Relaxed crystal structures

K2VTe3O12 (R-3m), relaxed in r2SCAN+rVV10:
{"group": "R-3m", "cell": {"a": 7.137, "c": 17.03}, "sites": [["K", "6c", 0, 0, 0.3667], ["V", "3a", 0, 0, 0], ["Te", "9d", 0.5, 0, 0.5], ["O", "18h", 0.1297, 0.8703, 0.9399], ["O", "18h", 0.132, 0.868, 0.1938]]}

K3Na(TeO3)2 (P-3), relaxed in r2SCAN+rVV10:
{"group": "P-3", "cell": {"a": 6.056, "c": 6.922}, "sites": [["K", "1a", 0, 0, 0], ["Na", "1b", 0, 0, 0.5], ["K", "2d", "1/3", "2/3", 0.629], ["Te", "2d", "1/3", "2/3", 0.1574], ["O", "6g", 0.1249, 0.3595, 0.2813]]}

Rb3K(TeO3)2 (P-3), relaxed in r2SCAN+rVV10:
{"group": "P-3", "cell": {"a": 6.384, "c": 7.222}, "sites": [["K", "1a", 0, 0, 0], ["Rb", "1b", 0, 0, 0.5], ["Rb", "2d", "1/3", "2/3", 0.6229], ["Te", "2d", "1/3", "2/3", 0.1333], ["O", "6g", 0.1222, 0.3789, 0.2525]]}

Rb3Na(TeO3)2 (P-3), relaxed in r2SCAN+rVV10:
{"group": "P-3", "cell": {"a": 6.19, "c": 7.034}, "sites": [["Na", "1a", 0, 0, 0], ["Rb", "1b", 0, 0, 0.5], ["Rb", "2d", "1/3", "2/3", 0.614], ["Te", "2d", "1/3", "2/3", 0.1092], ["O", "6g", 0.1227, 0.3671, 0.2322]]}

Cs3K(TeO3)2 (P321), relaxed in r2SCAN+rVV10:
{"group": "P321", "cell": {"a": 6.531, "c": 7.629}, "sites": [["K", "1a", 0, 0, 0], ["Cs", "1b", 0, 0, 0.5], ["Cs", "2d", "1/3", "2/3", 0.63], ["Te", "2d", "1/3", "2/3", 0.1322], ["O", "6g", 0.1574, 0.3771, 0.2441]]}

Cs3K(TeO3)2 (P321), relaxed in r2SCANh:
{"group": "P321", "cell": {"a": 6.6, "c": 7.702}, "sites": [["K", "1a", 0, 0, 0], ["Cs", "1b", 0, 0, 0.5], ["Cs", "2d", "1/3", "2/3", 0.6336], ["Te", "2d", "1/3", "2/3", 0.1376], ["O", "6g", 0.1581, 0.3802, 0.2465]]}

Rb2TeO3 (P21/c), relaxed in r2SCAN+rVV10:
{"group": "P2_1/c", "cell": {"a": 5.777, "b": 11.67, "c": 7.629, "beta": 92.55}, "sites": [["Rb", "4e", 0.2422, 0.0887, 0.1465], ["Rb", "4e", 0.2544, 0.739, 0.5807], ["Te", "4e", 0.2661, 0.0729, 0.6535], ["O", "4e", 0.2028, 0.1923, 0.8077], ["O", "4e", 0.2552, 0.5522, 0.3071], ["O", "4e", 0.4156, 0.5939, 0.8575]]}

Cs3K(TeO3)2 (P-3), relaxed in r2SCAN+rVV10:
{"group": "P-3", "cell": {"a": 6.535, "c": 7.602}, "sites": [["K", "1a", 0, 0, 0], ["Cs", "1b", 0, 0, 0.5], ["Cs", "2d", "1/3", "2/3", 0.6295], ["Te", "2d", "1/3", "2/3", 0.1307], ["O", "6g", 0.1445, 0.3792, 0.2427]]}

RbNaTeO3 (P21/c), relaxed in r2SCAN+rVV10:
{"group": "P2_1/c", "cell": {"a": 5.454, "b": 10.894, "c": 7.222, "beta": 93.17}, "sites": [["Na", "4e", 0.229, 0.0837, 0.1306], ["Rb", "4e", 0.2394, 0.7485, 0.571], ["Te", "4e", 0.2693, 0.0802, 0.6662], ["O", "4e", 0.2461, 0.2226, 0.8115], ["O", "4e", 0.2041, 0.5385, 0.3444], ["O", "4e", 0.3898, 0.5665, 0.8269]]}

CsRb2K(TeO3)2 (P-3), relaxed in r2SCAN+rVV10:
{"group": "P-3", "cell": {"a": 6.473, "c": 7.247}, "sites": [["K", "1a", 0, 0, 0], ["Cs", "1b", 0, 0, 0.5], ["Rb", "2d", "1/3", "2/3", 0.6169], ["Te", "2d", "1/3", "2/3", 0.1219], ["O", "6g", 0.1079, 0.3901, 0.2412]]}

Cs3K(TeO3)2 (P-3m1), relaxed in r2SCAN+rVV10:
{"group": "P-3m1", "cell": {"a": 6.52, "c": 7.831}, "sites": [["Cs", "1a", 0, 0, 0], ["Cs", "2d", "1/3", "2/3", 0.3565], ["K", "1b", 0, 0, 0.5], ["Te", "2d", "1/3", "2/3", 0.8231], ["O", "6i", 0.1871, 0.8129, 0.7153]]}

Cs3K(TeO3)2 (P-1), relaxed in r2SCAN+rVV10:
{"group": "P-1", "cell": {"a": 6.391, "b": 7.623, "c": 11.472, "alpha": 88.13, "beta": 89.78, "gamma": 86.76}, "sites": [["Cs", "2i", 0.2582, 0.3634, 0.0973], ["Cs", "2i", 0.2407, 0.6341, 0.4323], ["Cs", "2i", 0.2523, 0.4689, 0.7588], ["K", "2i", 0.2254, 0.9801, 0.7503], ["Te", "2i", 0.2712, 0.1368, 0.4169], ["Te", "2i", 0.2508, 0.8719, 0.0718], ["O", "2i", 0.038, 0.2525, 0.3471], ["O", "2i", 0.1171, 0.7422, 0.1878], ["O", "2i", 0.2616, 0.2355, 0.5632], ["O", "2i", 0.2312, 0.7254, 0.9455], ["O", "2i", 0.4686, 0.1698, 0.8886], ["O", "2i", 0.4834, 0.2596, 0.3463]]}
